Relaxed point defects in Hf2CN4 (P-3m1)

Each is one defect in a periodic cell, named by the atoms that it adds and removes. Nearby atoms may have rearranged, and its site needn't be the most stable one. Unless it was free, the lattice is the bulk crystal's, which may come from another functional.

Sc in place of one Hf atom (C9Hf17N36Sc, charge -1), loosely relaxed in r2SCAN:
63
Lattice="5.272 -3.0438 -8.0402 0 6.0876 -8.0402 5.272 3.0438 8.0402" pbc="T T T"
N 5.267 2.917 -14.867
N 5.27 1.004 -12.89
N 3.485 4.047 -12.912
N 7.051 4.045 -12.914
Hf 3.517 4.065 -10.773
Hf 7.019 4.063 -10.775
Hf 5.264 1.015 -10.733
N 5.267 3.004 -9.272
C 5.271 3.035 -8.044
N 3.404 0.063 -6.819
N 7.14 0.07 -6.827
N 1.746 3.041 -6.81
N 8.798 3.039 -6.808
N 5.275 3.065 -6.814
N 3.527 6.085 -6.812
N 7.014 6.079 -6.813
Sc 5.272 -1.02 -5.34
Hf 3.515 2.021 -5.333
Hf 7.027 2.018 -5.332
Hf 1.747 5.076 -5.335
Hf 5.274 5.068 -5.34
Hf 8.796 5.076 -5.331
N 5.266 1.042 -4.874
N 3.508 4.061 -4.873
N 7.03 4.058 -4.873
N 5.267 7.102 -4.873
N 1.747 1.02 -4.85
N 8.789 1.018 -4.849
N 3.506 2.031 -3.167
N 7.032 2.03 -3.166
N 1.756 5.064 -3.166
N 5.272 5.071 -3.178
N 8.786 5.068 -3.166
N 5.27 -1.014 -3.129
Hf 1.751 1.016 -2.691
Hf 5.266 1.013 -2.734
Hf 8.782 1.02 -2.696
Hf 3.512 4.059 -2.709
Hf 7.029 4.057 -2.71
Hf 5.269 7.106 -2.71
N 3.481 0.012 -1.23
N 7.062 0.016 -1.231
N 1.755 3.039 -1.241
N 8.777 3.048 -1.234
N 5.267 3.053 -1.23
N 3.526 6.074 -1.228
N 7.012 6.075 -1.23
C 3.504 0.005 -0.002
C 7.037 0.004 -0.002
C 1.809 3.076 -0.009
C 5.268 3.057 0
C 8.727 3.077 -0.003
C 3.526 6.078 0.002
C 7.014 6.08 0
C 5.27 9.066 -0.01
N 5.27 3.059 1.23
Hf 3.508 2.031 2.705
Hf 7.032 2.03 2.706
Hf 5.269 5.067 2.717
N 3.518 2.031 4.875
N 7.025 2.032 4.872
N 5.27 5.072 4.884
N 5.274 3.037 6.799

Sc in place of one Hf atom (C9Hf17N36Sc, charge +1), loosely relaxed in r2SCAN:
63
Lattice="5.272 -3.0438 -8.0402 0 6.0876 -8.0402 5.272 3.0438 8.0402" pbc="T T T"
N 5.319 2.986 -14.864
N 3.497 4.07 -12.96
N 5.285 1.02 -12.869
N 6.648 4.28 -12.596
Hf 3.617 4.042 -10.86
Hf 5.281 1.007 -10.723
Hf 7.165 3.978 -10.462
N 5.297 3.119 -9.269
C 0.043 6.035 -8.054
C 5.25 3.106 -8.036
C 6.97 6.071 -8.031
N 3.374 0.076 -6.88
N 7.111 0.007 -6.824
N 1.726 3.022 -6.793
N 5.224 3.086 -6.811
N 6.991 6.11 -6.807
N 3.253 6.234 -6.84
N 8.81 3.033 -6.744
Sc 5.131 -0.933 -5.717
Hf 3.495 2.057 -5.352
Hf 7.024 2.025 -5.337
Hf 1.681 5.138 -5.262
Hf 5.256 5.077 -5.313
Hf 8.785 5.078 -5.341
N 5.254 1.029 -4.924
N 3.459 4.098 -4.872
N 7.021 4.064 -4.87
N 5.215 7.128 -4.877
N 1.761 1.015 -4.839
N 8.791 0.999 -4.829
N 5.65 -1.231 -3.492
N 3.563 1.993 -3.167
N 7.025 2.015 -3.173
N 5.27 5.076 -3.189
N 8.789 5.085 -3.177
N 1.787 5.075 -3.121
Hf 5.337 0.941 -2.817
Hf 1.777 1.001 -2.715
Hf 8.805 1.008 -2.686
Hf 3.546 4.02 -2.69
Hf 7.015 4.065 -2.69
Hf 5.322 7.099 -2.688
N 8.784 3.046 -1.29
N 3.748 -0.124 -1.217
N 6.964 -0.072 -1.224
N 1.796 3.017 -1.243
N 5.285 3.107 -1.224
N 3.575 6.046 -1.158
N 6.969 6.03 -1.215
C 8.71 3.086 -0.063
C 3.502 0.01 -0.008
C 1.827 3.032 -0.013
C 5.282 3.099 0.007
C 6.984 6.05 0.015
C 3.563 6.057 0.071
N 5.281 3.092 1.24
Hf 6.996 2.035 2.689
Hf 5.288 5.062 2.706
Hf 3.42 2.06 2.781
N 3.524 1.995 4.918
N 7.087 1.999 4.878
N 5.287 5.066 4.883
N 5.298 3.014 6.797

In in place of one Hf atom (C9Hf17InN36, charge -1), loosely relaxed in r2SCAN:
63
Lattice="5.272 -3.0438 -8.0402 0 6.0876 -8.0402 5.272 3.0438 8.0402" pbc="T T T"
N 5.264 2.828 -14.913
N 5.269 1.007 -12.888
N 3.508 4.054 -12.922
N 7.029 4.053 -12.924
Hf 5.267 1.014 -10.733
Hf 3.509 4.062 -10.746
Hf 7.026 4.063 -10.746
N 5.261 2.895 -9.233
C 5.271 2.982 -8.011
N 3.338 0.103 -6.871
N 7.209 0.115 -6.874
N 1.749 3.041 -6.809
N 8.795 3.038 -6.807
N 5.279 3.076 -6.783
N 3.538 6.085 -6.786
N 7.002 6.073 -6.784
In 5.264 -1.012 -5.43
Hf 3.506 2.02 -5.334
Hf 7.032 2.022 -5.334
Hf 1.748 5.067 -5.332
Hf 5.275 5.07 -5.348
Hf 8.794 5.07 -5.331
N 5.268 1.023 -4.881
N 8.791 1.018 -4.85
N 3.509 4.057 -4.872
N 7.034 4.054 -4.869
N 5.27 7.106 -4.868
N 1.742 1.021 -4.849
N 3.514 2.027 -3.177
N 7.024 2.029 -3.175
N 1.755 5.078 -3.173
N 5.272 5.069 -3.176
N 8.789 5.076 -3.177
N 5.271 -1.015 -2.94
Hf 1.749 1.018 -2.688
Hf 5.267 1.016 -2.707
Hf 8.781 1.014 -2.696
Hf 3.505 4.059 -2.718
Hf 7.036 4.06 -2.718
Hf 5.269 7.108 -2.716
N 1.758 3.038 -1.28
N 8.771 3.055 -1.279
N 3.384 0.06 -1.197
N 7.162 0.074 -1.194
N 5.265 3.043 -1.225
N 3.515 6.079 -1.226
N 7.022 6.085 -1.228
C 1.848 3.099 -0.052
C 8.689 3.102 -0.051
C 5.272 9.016 -0.051
C 3.457 0.031 0.026
C 7.084 0.031 0.028
C 5.267 3.048 0.005
C 3.52 6.08 0.004
C 7.021 6.085 0.002
N 5.271 3.051 1.235
Hf 3.509 2.034 2.706
Hf 7.036 2.037 2.705
Hf 5.269 5.074 2.723
N 3.511 2.024 4.865
N 7.028 2.029 4.859
N 5.265 5.07 4.884
N 5.281 3.029 6.76

In in place of one Hf atom (C9Hf17InN36, charge +1), loosely relaxed in r2SCAN:
63
Lattice="5.272 -3.0438 -8.0402 0 6.0876 -8.0402 5.272 3.0438 8.0402" pbc="T T T"
N 5.318 2.963 -14.894
N 3.502 4.07 -12.96
N 5.285 1.025 -12.87
N 6.59 4.307 -12.574
Hf 3.622 4.046 -10.852
Hf 5.288 1.006 -10.728
Hf 7.176 3.973 -10.448
N 5.303 3.06 -9.247
C 5.256 3.082 -8.015
C 6.992 6.078 -8.011
N 7.122 0.016 -6.853
N 3.334 0.108 -6.919
N 1.721 3.024 -6.79
N 5.228 3.101 -6.79
N 6.975 6.102 -6.785
N 3.234 6.247 -6.823
N 8.814 3.032 -6.735
In 5.12 -0.925 -5.849
Hf 7.024 2.028 -5.337
Hf 3.488 2.061 -5.341
Hf 1.683 5.147 -5.254
Hf 5.257 5.077 -5.312
Hf 8.781 5.078 -5.332
N 5.254 1.028 -4.922
N 3.459 4.098 -4.871
N 7.021 4.061 -4.864
N 5.212 7.129 -4.875
N 1.748 1.014 -4.847
N 8.785 0.993 -4.832
N 5.631 -1.22 -3.373
N 3.573 1.989 -3.165
N 7.018 2.012 -3.178
N 5.277 5.073 -3.188
N 8.795 5.09 -3.176
N 1.796 5.078 -3.121
Hf 5.337 0.931 -2.804
Hf 1.772 1.011 -2.724
Hf 8.8 1.006 -2.694
Hf 3.555 4.021 -2.695
Hf 7.018 4.066 -2.697
Hf 5.326 7.089 -2.693
N 1.792 3.004 -1.27
N 8.785 3.05 -1.323
N 3.757 -0.131 -1.191
N 7.022 -0.051 -1.202
N 5.287 3.111 -1.217
N 6.971 6.027 -1.212
N 3.598 6.036 -1.148
C 8.686 3.106 -0.103
C 3.497 0.014 0.012
C 1.837 3.033 -0.044
C 5.278 3.1 0.014
C 6.983 6.049 0.018
C 5.325 9.065 -0.045
C 3.577 6.052 0.081
N 5.273 3.091 1.246
Hf 6.992 2.03 2.697
Hf 5.28 5.066 2.709
Hf 3.41 2.053 2.785
N 3.53 1.988 4.918
N 7.093 2.001 4.878
N 5.278 5.066 4.875
N 5.317 3.018 6.768

In in place of one Hf atom (C9Hf17InN36, atomic moments summing to 0.7 μB), loosely relaxed in r2SCAN:
63
Lattice="5.272 -3.0438 -8.0402 0 6.0876 -8.0402 5.272 3.0438 8.0402" pbc="T T T"
N 5.278 2.892 -14.906
N 5.27 1.008 -12.895
N 3.552 4.073 -12.877
N 6.998 4.069 -12.882
Hf 5.269 1.003 -10.744
Hf 3.47 4.031 -10.722
Hf 7.073 4.032 -10.729
N 5.26 3.013 -9.245
C 5.267 3.013 -8.015
N 3.397 0.068 -6.864
N 7.16 0.07 -6.865
N 1.747 3.031 -6.805
N 5.274 3.012 -6.784
N 8.802 3.034 -6.807
N 3.503 6.087 -6.787
N 7.07 6.101 -6.787
In 5.274 -1.017 -5.626
Hf 3.517 2.01 -5.322
Hf 7.028 2.013 -5.325
Hf 1.748 5.073 -5.327
Hf 5.27 5.072 -5.325
Hf 8.796 5.075 -5.323
N 1.751 1.011 -4.854
N 8.79 1.013 -4.855
N 3.51 4.053 -4.871
N 7.029 4.053 -4.872
N 5.271 7.104 -4.871
N 5.271 0.976 -4.839
N 3.517 2.031 -3.166
N 7.031 2.031 -3.168
N 1.759 5.064 -3.168
N 5.271 5.068 -3.175
N 8.786 5.064 -3.169
N 5.273 -1.023 -2.976
Hf 1.752 1.018 -2.699
Hf 8.789 1.018 -2.708
Hf 5.271 1.059 -2.683
Hf 3.51 4.058 -2.705
Hf 7.031 4.058 -2.705
Hf 5.271 7.101 -2.705
N 1.746 3.03 -1.276
N 8.784 3.044 -1.276
N 3.481 0.017 -1.206
N 7.029 0.012 -1.207
N 5.268 3.054 -1.224
N 3.52 6.08 -1.228
N 7.017 6.08 -1.225
C 5.277 9.05 -0.051
C 3.492 0.008 0.023
C 7.049 0.012 0.023
C 1.821 3.075 -0.05
C 5.272 3.055 0.008
C 8.722 3.08 -0.049
C 3.525 6.078 0.005
C 7.017 6.077 0.007
N 5.275 3.054 1.236
Hf 3.504 2.029 2.714
Hf 7.047 2.029 2.718
Hf 5.273 5.07 2.705
N 3.521 2.027 4.874
N 7.026 2.026 4.873
N 5.27 5.067 4.867
N 5.278 3.043 6.762

Bi in place of one Hf atom (BiC9Hf17N36, charge +1), loosely relaxed in r2SCAN:
63
Lattice="5.272 -3.0438 -8.0402 0 6.0876 -8.0402 5.272 3.0438 8.0402" pbc="T T T"
N 5.273 2.802 -14.913
N 5.266 1.003 -12.884
N 3.493 4.043 -12.921
N 7.049 4.036 -12.932
Hf 5.266 1.01 -10.741
Hf 3.512 4.068 -10.678
Hf 7.026 4.06 -10.678
N 5.269 3.025 -9.25
C 1.756 3.043 -8.022
C 5.273 3.049 -8.019
C 8.782 3.039 -8.024
C 3.522 6.089 -8.021
C 7.031 6.091 -8.018
N 3.328 0.12 -6.872
N 7.213 0.113 -6.873
N 1.752 3.039 -6.79
N 8.789 3.038 -6.793
N 5.276 3.071 -6.791
N 3.562 6.08 -6.794
N 7.015 6.089 -6.79
Bi 5.274 -1.008 -5.386
Hf 3.47 2.039 -5.353
Hf 7.061 2.045 -5.354
Hf 8.793 5.029 -5.354
Hf 1.747 5.022 -5.348
Hf 5.271 5.075 -5.342
N 5.265 1.049 -4.883
N 8.786 1.014 -4.851
N 3.507 4.053 -4.868
N 7.038 4.055 -4.87
N 5.273 7.111 -4.863
N 1.738 1.02 -4.85
N 3.535 2.024 -3.175
N 7 2.021 -3.175
N 1.755 5.098 -3.177
N 5.272 5.07 -3.171
N 8.787 5.103 -3.178
N 5.275 -1.015 -3.096
Hf 1.756 1.013 -2.694
Hf 8.773 1.014 -2.702
Hf 3.51 4.066 -2.718
Hf 7.029 4.065 -2.716
Hf 5.269 7.103 -2.712
Hf 5.263 1.015 -2.637
N 1.743 3.026 -1.279
N 8.768 3.069 -1.282
N 3.486 0.01 -1.211
N 7.049 0.01 -1.208
N 5.259 3.033 -1.205
N 3.499 6.086 -1.212
N 7.035 6.092 -1.21
C 1.849 3.095 -0.055
C 8.68 3.118 -0.055
C 5.281 9 -0.054
C 5.264 3.044 0.023
N 5.269 3.051 1.255
Hf 3.543 2.046 2.686
Hf 7.003 2.054 2.686
Hf 5.266 5.074 2.714
N 3.495 2.01 4.861
N 7.048 2.012 4.86
N 5.259 5.058 4.876
N 5.291 3.028 6.761

Bi in place of one Hf atom (BiC9Hf17N36, charge -1), loosely relaxed in r2SCAN:
63
Lattice="5.272 -3.0438 -8.0402 0 6.0876 -8.0402 5.272 3.0438 8.0402" pbc="T T T"
N 5.264 2.641 -14.91
N 7.135 4.007 -12.951
N 3.438 4.014 -12.939
N 5.281 0.995 -12.835
Hf 3.533 4.078 -10.774
Hf 7.03 4.073 -10.778
Hf 5.279 1.027 -10.709
N 5.283 3.059 -9.293
C 5.29 3.108 -8.062
C 3.574 6.072 -8.061
C 7.005 6.069 -8.058
C 1.756 3.046 -8.008
N 3.16 0.201 -6.863
N 7.398 0.218 -6.871
N 1.764 3.048 -6.777
N 8.808 3.041 -6.773
N 5.298 3.15 -6.838
N 3.612 6.062 -6.836
N 6.975 6.053 -6.832
Bi 5.289 -1.006 -5.622
Hf 3.485 2.056 -5.326
Hf 7.075 2.053 -5.322
Hf 1.769 5.032 -5.326
Hf 8.799 5.043 -5.322
Hf 5.291 5.076 -5.339
N 5.28 1.137 -4.909
N 3.533 4.07 -4.859
N 7.042 4.064 -4.851
N 5.284 7.1 -4.852
N 1.738 1.036 -4.794
N 8.818 1.03 -4.793
N 5.285 -1.004 -3.216
N 3.523 2.037 -3.161
N 7.038 2.039 -3.151
N 1.77 5.078 -3.159
N 5.283 5.074 -3.157
N 8.796 5.085 -3.155
Hf 1.764 1.024 -2.665
Hf 5.278 1.017 -2.734
Hf 8.789 1.019 -2.669
Hf 3.52 4.066 -2.7
Hf 7.039 4.071 -2.694
Hf 5.284 7.106 -2.694
N 3.534 -0.003 -1.253
N 1.799 3.057 -1.252
N 7.041 0.001 -1.249
N 5.27 3.055 -1.19
N 8.769 3.085 -1.246
N 3.536 6.076 -1.192
N 7.023 6.088 -1.196
C 5.275 3.058 0.038
C 1.964 3.161 -0.037
C 8.597 3.167 -0.031
C 3.537 6.08 0.037
C 5.283 8.914 -0.036
N 5.282 3.057 1.27
Hf 3.563 2.051 2.711
Hf 7.011 2.054 2.714
Hf 5.281 5.08 2.767
N 3.53 2.029 4.885
N 7.04 2.033 4.881
N 5.275 5.079 4.942
N 5.305 3.016 6.788

Bi in place of one Hf atom (BiC9Hf17N36, atomic moments summing to 0.8 μB), loosely relaxed in r2SCAN:
63
Lattice="5.272 -3.0438 -8.0402 0 6.0876 -8.0402 5.272 3.0438 8.0402" pbc="T T T"
N 5.261 2.696 -14.915
N 5.271 0.989 -12.856
N 3.456 4.017 -12.928
N 7.093 4.014 -12.939
Hf 5.265 1.012 -10.722
Hf 3.517 4.067 -10.723
Hf 7.025 4.058 -10.722
N 5.272 3.038 -9.272
C 1.751 3.039 -8.013
C 8.789 3.032 -8.012
C 5.278 3.072 -8.041
C 3.546 6.074 -8.041
C 7.011 6.072 -8.037
N 3.228 0.16 -6.869
N 7.316 0.169 -6.877
N 1.752 3.036 -6.782
N 8.795 3.033 -6.781
N 5.283 3.101 -6.814
N 3.586 6.066 -6.815
N 6.99 6.065 -6.81
Bi 5.274 -1.019 -5.491
Hf 3.473 2.037 -5.339
Hf 7.068 2.044 -5.338
Hf 1.747 5.021 -5.339
Hf 8.796 5.027 -5.338
Hf 5.276 5.066 -5.342
N 5.272 1.088 -4.893
N 3.511 4.054 -4.865
N 7.038 4.054 -4.862
N 5.275 7.098 -4.858
N 1.733 1.024 -4.819
N 8.796 1.014 -4.819
N 5.277 -1.015 -3.153
N 3.522 2.027 -3.168
N 7.014 2.021 -3.162
N 1.758 5.078 -3.169
N 5.274 5.067 -3.164
N 8.786 5.087 -3.165
Hf 1.755 1.011 -2.675
Hf 5.262 1.012 -2.681
Hf 8.778 1.011 -2.682
Hf 3.514 4.062 -2.708
Hf 7.03 4.06 -2.708
Hf 5.27 7.097 -2.704
N 1.772 3.041 -1.27
N 8.76 3.071 -1.266
N 3.505 -0.004 -1.231
N 7.037 -0.003 -1.228
N 5.26 3.035 -1.197
N 3.509 6.077 -1.2
N 7.025 6.085 -1.201
C 1.912 3.129 -0.05
C 5.265 3.043 0.031
C 8.626 3.139 -0.044
C 5.275 8.94 -0.048
N 5.272 3.049 1.263
Hf 3.552 2.047 2.698
Hf 7.003 2.051 2.699
Hf 5.266 5.068 2.741
N 3.508 2.013 4.874
N 7.036 2.016 4.87
N 5.265 5.064 4.908
N 5.291 3.012 6.771

Ti in place of one Hf atom (C9Hf17N36Ti), loosely relaxed in r2SCAN:
63
Lattice="5.272 -3.0438 -8.0402 0 6.0876 -8.0402 5.272 3.0438 8.0402" pbc="T T T"
N 5.264 2.76 -14.921
N 5.271 1.007 -12.879
N 3.597 4.106 -12.937
N 6.934 4.11 -12.932
Hf 5.269 1.01 -10.736
Hf 7.047 4.048 -10.709
Hf 3.488 4.051 -10.721
N 5.272 3.014 -9.25
C 1.758 3.045 -8.037
C 5.271 3.001 -8.02
C 8.781 3.045 -8.033
N 3.279 0.137 -6.874
N 7.279 0.154 -6.884
N 1.739 3.034 -6.808
N 5.27 2.994 -6.79
N 8.798 3.041 -6.805
N 3.459 6.122 -6.791
N 7.073 6.117 -6.786
Hf 3.506 1.999 -5.354
Hf 7.037 1.995 -5.357
Hf 1.727 5.078 -5.356
Hf 8.816 5.074 -5.355
Hf 5.273 5.068 -5.315
Ti 5.269 -1.014 -5.001
N 5.269 0.918 -4.896
N 7.038 4.049 -4.891
N 3.5 4.056 -4.891
N 5.262 7.115 -4.894
N 1.744 1.018 -4.838
N 8.791 1.016 -4.836
N 3.532 2.018 -3.191
N 7.007 2.021 -3.187
N 1.758 5.094 -3.188
N 5.273 5.068 -3.174
N 8.784 5.099 -3.186
N 5.272 -1.017 -3.073
Hf 1.75 1.023 -2.694
Hf 5.266 1.047 -2.674
Hf 8.781 1.019 -2.696
Hf 3.501 4.054 -2.727
Hf 7.038 4.053 -2.726
Hf 5.272 7.114 -2.728
N 1.766 3.042 -1.284
N 8.769 3.058 -1.279
N 3.486 0.01 -1.21
N 7.045 0.001 -1.205
N 5.265 3.012 -1.224
N 3.488 6.096 -1.225
N 7.052 6.101 -1.228
C 1.879 3.116 -0.053
C 5.272 8.987 -0.051
C 3.471 0.024 0.019
C 7.063 0.017 0.024
C 5.269 3.041 0.007
C 8.665 3.116 -0.046
N 5.274 3.065 1.236
Hf 3.488 2.046 2.682
Hf 7.049 2.046 2.683
Hf 5.272 5.072 2.713
N 7.049 2.017 4.849
N 3.499 2.014 4.853
N 5.266 5.068 4.878
N 5.282 3.024 6.756

Ti in place of one Hf atom (C9Hf17N36Ti, charge +2), loosely relaxed in r2SCAN:
63
Lattice="5.272 -3.0438 -8.0402 0 6.0876 -8.0402 5.272 3.0438 8.0402" pbc="T T T"
N 5.306 3.077 -14.854
N 5.286 1.028 -12.895
N 3.57 4.142 -12.942
N 6.575 4.323 -12.643
Hf 3.591 4.046 -10.798
Hf 5.284 1.01 -10.736
Hf 7.165 3.978 -10.416
N 5.291 3.122 -9.245
C 5.254 3.069 -8.012
C 6.998 6.084 -8.009
N 3.488 0.017 -6.865
N 7.031 -0.028 -6.813
N 1.735 3.026 -6.814
N 5.238 3.016 -6.787
N 7.054 6.132 -6.785
N 3.241 6.238 -6.845
N 8.813 3.032 -6.747
Ti 5.095 -0.913 -5.534
Hf 3.49 2.042 -5.364
Hf 7.015 1.999 -5.347
Hf 1.691 5.135 -5.293
Hf 5.264 5.077 -5.3
Hf 8.797 5.098 -5.346
N 5.231 0.929 -4.905
N 1.756 1.013 -4.864
N 8.789 0.993 -4.852
N 3.465 4.089 -4.885
N 7.036 4.05 -4.881
N 5.219 7.132 -4.888
N 5.652 -1.236 -3.479
N 3.564 1.995 -3.184
N 7.008 2.003 -3.191
N 1.781 5.112 -3.153
N 5.276 5.067 -3.183
N 8.796 5.104 -3.192
Hf 5.322 0.955 -2.755
Hf 1.77 1.013 -2.726
Hf 8.799 1.01 -2.695
Hf 3.53 4.024 -2.703
Hf 7.029 4.061 -2.704
Hf 5.312 7.101 -2.702
N 8.781 3.044 -1.284
N 3.746 -0.128 -1.217
N 6.953 -0.073 -1.201
N 1.78 3.042 -1.238
N 5.285 3.045 -1.245
N 3.572 6.05 -1.162
N 7.028 6.067 -1.24
C 8.77 3.053 -0.053
C 0.019 0.004 -0.005
C 3.494 0.011 -0.009
C 1.773 3.026 -0.005
C 5.284 3.062 -0.012
C 7.018 6.07 -0.007
C 3.564 6.059 0.069
N 5.286 3.08 1.221
Hf 7.004 2.04 2.677
Hf 3.423 2.053 2.749
Hf 5.284 5.067 2.688
N 3.492 1.985 4.888
N 7.08 2.005 4.863
N 5.279 5.068 4.864
N 5.267 3.024 6.802

Ti in place of one Hf atom (C9Hf17N36Ti, charge -2, atomic moments summing to 1.7 μB), loosely relaxed in r2SCAN:
63
Lattice="5.272 -3.0438 -8.0402 0 6.0876 -8.0402 5.272 3.0438 8.0402" pbc="T T T"
N 5.26 2.869 -14.87
N 5.27 0.995 -12.889
N 3.475 4.03 -12.921
N 7.049 4.044 -12.933
Hf 3.51 4.059 -10.805
Hf 7.03 4.056 -10.811
Hf 5.265 1.012 -10.73
N 5.265 2.939 -9.264
C 5.271 3.011 -8.04
N 3.393 0.069 -6.818
N 7.171 0.099 -6.825
N 1.744 3.037 -6.827
N 8.796 3.035 -6.823
N 5.277 3.086 -6.812
N 3.544 6.079 -6.807
N 6.997 6.071 -6.807
Hf 3.513 2.015 -5.327
Hf 7.031 2.019 -5.325
Hf 1.742 5.072 -5.334
Hf 5.274 5.068 -5.348
Hf 8.803 5.072 -5.329
Ti 5.259 -1.012 -5.195
N 1.741 1.024 -4.855
N 8.8 1.025 -4.853
N 5.271 1.063 -4.882
N 3.509 4.059 -4.882
N 7.031 4.059 -4.877
N 5.269 7.102 -4.88
N 3.495 2.037 -3.167
N 7.042 2.039 -3.166
N 1.745 5.056 -3.169
N 5.265 5.073 -3.187
N 8.786 5.054 -3.17
N 5.273 -1.013 -3.016
Hf 5.269 1.018 -2.763
Hf 1.748 1.02 -2.693
Hf 8.78 1.017 -2.694
Hf 3.504 4.058 -2.728
Hf 7.031 4.057 -2.718
Hf 5.268 7.108 -2.729
N 3.415 0.048 -1.219
N 7.12 0.048 -1.22
N 1.744 3.037 -1.236
N 8.797 3.039 -1.231
N 5.271 3.061 -1.245
N 3.527 6.072 -1.242
N 7.013 6.071 -1.246
C 3.478 0.02 0.005
C 7.059 0.016 0.004
C 1.817 3.088 -0.004
C 5.269 3.065 -0.014
C 8.733 3.075 0.001
C 3.526 6.075 -0.011
C 7.014 6.075 -0.016
C 5.268 9.047 -0.009
N 5.267 3.067 1.215
Hf 3.504 2.036 2.706
Hf 7.042 2.036 2.714
Hf 5.274 5.072 2.723
N 3.521 2.041 4.868
N 7.014 2.04 4.872
N 5.266 5.071 4.888
N 5.275 3.041 6.799

Ti in place of one Hf atom (C9Hf17N36Ti, charge -4, atomic moments summing to 1.6 μB), loosely relaxed in r2SCAN:
63
Lattice="5.272 -3.0438 -8.0402 0 6.0876 -8.0402 5.272 3.0438 8.0402" pbc="T T T"
N 5.132 2.851 -14.869
N 5.268 1.041 -12.929
N 6.952 4.003 -12.874
N 3.723 2.203 -11.148
Hf 7.019 4.033 -10.758
Hf 3.352 4.208 -10.839
Hf 5.348 1.048 -10.747
N 5.665 2.799 -9.187
C 5.57 3.008 -7.992
N 3.295 0.251 -6.894
N 8.864 2.724 -6.902
N 1.729 3.082 -6.893
N 7.106 0.039 -6.816
N 5.482 3.207 -6.783
N 3.259 6.183 -6.848
N 7.089 6.112 -6.721
Hf 1.772 5.06 -5.357
Hf 3.45 1.999 -5.334
Hf 7.098 1.983 -5.328
Hf 5.466 4.976 -5.28
Hf 8.833 5.307 -5.241
Ti 5.338 -0.889 -5.022
N 3.563 4.031 -4.957
N 5.121 6.982 -4.952
N 3.559 -1.747 -4.881
N 1.657 1.023 -4.891
N 5.259 1.144 -4.923
N 7.294 3.971 -4.908
N 8.812 0.945 -4.828
N 3.433 1.967 -3.203
N 5.306 4.838 -3.169
N 1.838 5.042 -3.224
N 7.072 2.074 -3.13
N 5.252 -0.993 -2.836
Hf 5.277 1.076 -2.8
Hf 3.514 3.972 -2.755
Hf 7.221 4.165 -2.803
Hf 5.287 6.921 -2.831
Hf 1.639 1.049 -2.69
Hf 8.783 0.977 -2.696
N 3.179 -0.053 -1.25
N 8.789 3.202 -1.294
N 3.658 5.966 -1.305
N 6.993 6.098 -1.31
N 5.052 2.823 -1.192
N 1.743 3.009 -1.231
N 7.236 0.05 -1.131
C 8.682 3.251 -0.064
C 3.629 5.869 -0.077
C 6.995 6.111 -0.075
C 3.218 0.024 -0.029
C 10.443 0.048 0.015
C 5.152 2.875 0.026
C 1.784 3.041 0.002
C 7.167 0.041 0.084
N 5.246 2.933 1.251
Hf 3.422 1.975 2.734
Hf 6.916 1.986 2.729
Hf 5.217 5.098 2.723
N 6.814 2.133 4.846
N 3.54 1.964 4.912
N 5.196 5.126 4.855
N 5.219 3.323 6.851

Ti in place of one Hf atom (C9Hf17N36Ti, charge -1, atomic moments summing to 0.9 μB), loosely relaxed in r2SCAN:
63
Lattice="5.272 -3.0438 -8.0402 0 6.0876 -8.0402 5.272 3.0438 8.0402" pbc="T T T"
N 5.255 2.804 -14.897
N 5.277 1.001 -12.882
N 3.533 4.038 -12.911
N 6.961 4.098 -12.924
Hf 7.014 4.062 -10.773
Hf 5.272 1.01 -10.727
Hf 3.503 4.051 -10.749
N 5.253 2.99 -9.252
C 5.262 3.018 -8.024
N 7.233 0.137 -6.857
N 3.42 0.056 -6.804
N 1.748 3.021 -6.806
N 5.272 3.046 -6.794
N 8.796 3.039 -6.809
N 3.501 6.102 -6.797
N 7.028 6.094 -6.795
Hf 3.524 2.008 -5.325
Hf 7.049 2.016 -5.34
Hf 1.732 5.104 -5.334
Hf 5.268 5.076 -5.335
Hf 8.807 5.061 -5.339
Ti 5.191 -0.966 -5.14
N 5.3 1.013 -4.873
N 3.499 4.059 -4.884
N 7.031 4.056 -4.876
N 5.262 7.118 -4.882
N 1.751 1.018 -4.85
N 8.797 1.014 -4.838
N 3.514 2.033 -3.175
N 7.031 2.032 -3.161
N 1.745 5.076 -3.174
N 5.262 5.074 -3.175
N 8.787 5.064 -3.163
N 5.261 -1.009 -3.068
Hf 1.757 1.017 -2.687
Hf 5.268 1.029 -2.708
Hf 8.788 1.019 -2.688
Hf 3.497 4.057 -2.722
Hf 7.025 4.062 -2.72
Hf 5.266 7.113 -2.724
N 1.76 3.04 -1.262
N 3.449 0.031 -1.215
N 7.062 0.034 -1.214
N 5.266 3.039 -1.227
N 8.791 3.04 -1.221
N 3.52 6.079 -1.229
N 7.026 6.085 -1.225
C 3.473 0.024 0.014
C 7.046 0.021 0.014
C 1.855 3.108 -0.03
C 5.278 3.055 0.005
C 8.745 3.068 0.012
C 3.522 6.081 0.002
C 7.022 6.074 0.006
C 5.266 9.009 -0.031
N 5.291 3.068 1.233
Hf 3.476 2.032 2.703
Hf 7.049 2.028 2.715
Hf 5.271 5.066 2.727
N 3.503 2.034 4.868
N 7.026 2.027 4.866
N 5.273 5.068 4.889
N 5.28 3.027 6.777
